Relaxed structures: Hf5Al11

In Hf5Al11, one Al atom in 22 (site 2 of 7) was replaced by Ni, Zn or Sn. All runs used one cell of 32 atoms, in which the atoms and the lattice relaxed.

Hf5Al11 (P4mm), relaxed in r2SCAN:
{"group": "P4mm", "cell": {"a": 4.043, "c": 16.946}, "sites": [["Al", "1a", 0, 0, 0.7419], ["Al", "1b", 0.5, 0.5, 0.2407], ["Al", "1b", 0.5, 0.5, 0.9913], ["Al", "2c", 0, 0.5, 0.1174], ["Al", "2c", 0, 0.5, 0.3632], ["Al", "2c", 0, 0.5, 0.6164], ["Al", "2c", 0, 0.5, 0.8678], ["Hf", "1a", 0, 0, 0.2384], ["Hf", "1a", 0, 0, 0.4806], ["Hf", "1a", 0, 0, 0.9996], ["Hf", "1b", 0.5, 0.5, 0.4979], ["Hf", "1b", 0.5, 0.5, 0.7384]]}

Hf5Al11 (P4mm), relaxed in PBEsol:
{"group": "P4mm", "cell": {"a": 4.029, "c": 16.906}, "sites": [["Al", "1a", 0, 0, 0.2408], ["Al", "1a", 0, 0, 0.9916], ["Al", "1b", 0.5, 0.5, 0.7413], ["Al", "2c", 0, 0.5, 0.1175], ["Al", "2c", 0, 0.5, 0.3636], ["Al", "2c", 0, 0.5, 0.616], ["Al", "2c", 0, 0.5, 0.8676], ["Hf", "1a", 0, 0, 0.4977], ["Hf", "1a", 0, 0, 0.7381], ["Hf", "1b", 0.5, 0.5, 0.2387], ["Hf", "1b", 0.5, 0.5, 0.481], ["Hf", "1b", 0.5, 0.5, 0.9994]]}

Ni substituting for Al (site 2 of 7) in Hf5Al11 (P4mm), 1 in 22, relaxed in r2SCAN:
{"group": "I4mm", "cell": {"a": 5.713, "c": 33.6}, "sites": [["Al", "2a", 0, 0, 0.4977], ["Al", "2a", 0, 0, 0.6205], ["Al", "2a", 0, 0, 0.9953], ["Al", "4b", 0, 0.5, 0.3713], ["Al", "8c", 0.2422, 0.2422, 0.0613], ["Al", "8c", 0.2429, 0.2429, 0.1792], ["Al", "8c", 0.2489, 0.2489, 0.4347], ["Al", "8c", 0.2492, 0.2492, 0.8079], ["Hf", "2a", 0, 0, 0.2495], ["Hf", "2a", 0, 0, 0.3689], ["Hf", "2a", 0, 0, 0.7484], ["Hf", "2a", 0, 0, 0.8692], ["Hf", "4b", 0, 0.5, 0.0009], ["Hf", "4b", 0, 0.5, 0.1195], ["Hf", "4b", 0, 0.5, 0.2387], ["Ni", "2a", 0, 0, 0.1148]]}

Ni substituting for Al (site 2 of 7) in Hf5Al11 (P4mm), 1 in 22, relaxed in PBEsol:
{"group": "I4mm", "cell": {"a": 5.693, "c": 33.504}, "sites": [["Al", "2a", 0, 0, 0.4982], ["Al", "2a", 0, 0, 0.6206], ["Al", "2a", 0, 0, 0.9956], ["Al", "4b", 0, 0.5, 0.371], ["Al", "8c", 0.2425, 0.2425, 0.0615], ["Al", "8c", 0.2427, 0.2427, 0.1793], ["Al", "8c", 0.2489, 0.2489, 0.4347], ["Al", "8c", 0.2493, 0.2493, 0.8077], ["Hf", "2a", 0, 0, 0.2494], ["Hf", "2a", 0, 0, 0.3688], ["Hf", "2a", 0, 0, 0.7482], ["Hf", "2a", 0, 0, 0.8691], ["Hf", "4b", 0, 0.5, 0.0009], ["Hf", "4b", 0, 0.5, 0.1197], ["Hf", "4b", 0, 0.5, 0.2387], ["Ni", "2a", 0, 0, 0.1151]]}

Zn substituting for Al (site 2 of 7) in Hf5Al11 (P4mm), 1 in 22, relaxed in r2SCAN:
{"group": "I4mm", "cell": {"a": 5.72, "c": 33.776}, "sites": [["Al", "2a", 0, 0, 0.4961], ["Al", "2a", 0, 0, 0.6204], ["Al", "2a", 0, 0, 0.9953], ["Al", "4b", 0, 0.5, 0.3711], ["Al", "8c", 0.2488, 0.2488, 0.1809], ["Al", "8c", 0.2496, 0.2496, 0.0593], ["Al", "8c", 0.2498, 0.2498, 0.4342], ["Al", "8c", 0.2499, 0.2499, 0.8081], ["Hf", "2a", 0, 0, 0.2492], ["Hf", "2a", 0, 0, 0.3691], ["Hf", "2a", 0, 0, 0.7489], ["Hf", "2a", 0, 0, 0.8691], ["Hf", "4b", 0, 0.5, 0.0002], ["Hf", "4b", 0, 0.5, 0.1191], ["Hf", "4b", 0, 0.5, 0.2397], ["Zn", "2a", 0, 0, 0.1193]]}

Zn substituting for Al (site 2 of 7) in Hf5Al11 (P4mm), 1 in 22, relaxed in PBEsol:
{"group": "I4mm", "cell": {"a": 5.699, "c": 33.7}, "sites": [["Al", "2a", 0, 0, 0.4964], ["Al", "2a", 0, 0, 0.6205], ["Al", "2a", 0, 0, 0.9956], ["Al", "4b", 0, 0.5, 0.3708], ["Al", "8c", 0.2485, 0.2485, 0.1811], ["Al", "8c", 0.2493, 0.2493, 0.0594], ["Al", "8c", 0.2497, 0.2497, 0.4341], ["Al", "8c", 0.2499, 0.2499, 0.8079], ["Hf", "2a", 0, 0, 0.2491], ["Hf", "2a", 0, 0, 0.369], ["Hf", "2a", 0, 0, 0.7488], ["Hf", "2a", 0, 0, 0.869], ["Hf", "4b", 0, 0.5, 0.0002], ["Hf", "4b", 0, 0.5, 0.1193], ["Hf", "4b", 0, 0.5, 0.2398], ["Zn", "2a", 0, 0, 0.1195]]}

Sn substituting for Al (site 2 of 7) in Hf5Al11 (P4mm), 1 in 22, relaxed in r2SCAN:
{"group": "I4mm", "cell": {"a": 5.751, "c": 33.976}, "sites": [["Al", "2a", 0, 0, 0.494], ["Al", "2a", 0, 0, 0.6202], ["Al", "2a", 0, 0, 0.9955], ["Al", "4b", 0, 0.5, 0.3709], ["Al", "8c", 0.2428, 0.2428, 0.5571], ["Al", "8c", 0.2436, 0.2436, 0.6834], ["Al", "8c", 0.2491, 0.2491, 0.9334], ["Al", "8c", 0.2495, 0.2495, 0.3086], ["Hf", "2a", 0, 0, 0.2493], ["Hf", "2a", 0, 0, 0.3693], ["Hf", "2a", 0, 0, 0.7497], ["Hf", "2a", 0, 0, 0.8691], ["Hf", "4b", 0, 0.5, 0.1191], ["Hf", "4b", 0, 0.5, 0.2414], ["Hf", "4b", 0, 0.5, 0.4991], ["Sn", "2a", 0, 0, 0.1201]]}

Sn substituting for Al (site 2 of 7) in Hf5Al11 (P4mm), 1 in 22, relaxed in PBEsol:
{"group": "I4mm", "cell": {"a": 5.731, "c": 33.886}, "sites": [["Al", "2a", 0, 0, 0.4941], ["Al", "2a", 0, 0, 0.6203], ["Al", "2a", 0, 0, 0.9958], ["Al", "4b", 0, 0.5, 0.3706], ["Al", "8c", 0.2439, 0.2439, 0.5572], ["Al", "8c", 0.2444, 0.2444, 0.6835], ["Al", "8c", 0.2491, 0.2491, 0.9334], ["Al", "8c", 0.2495, 0.2495, 0.3084], ["Hf", "2a", 0, 0, 0.2492], ["Hf", "2a", 0, 0, 0.3692], ["Hf", "2a", 0, 0, 0.7496], ["Hf", "2a", 0, 0, 0.869], ["Hf", "4b", 0, 0.5, 0.1193], ["Hf", "4b", 0, 0.5, 0.2415], ["Hf", "4b", 0, 0.5, 0.4991], ["Sn", "2a", 0, 0, 0.1202]]}
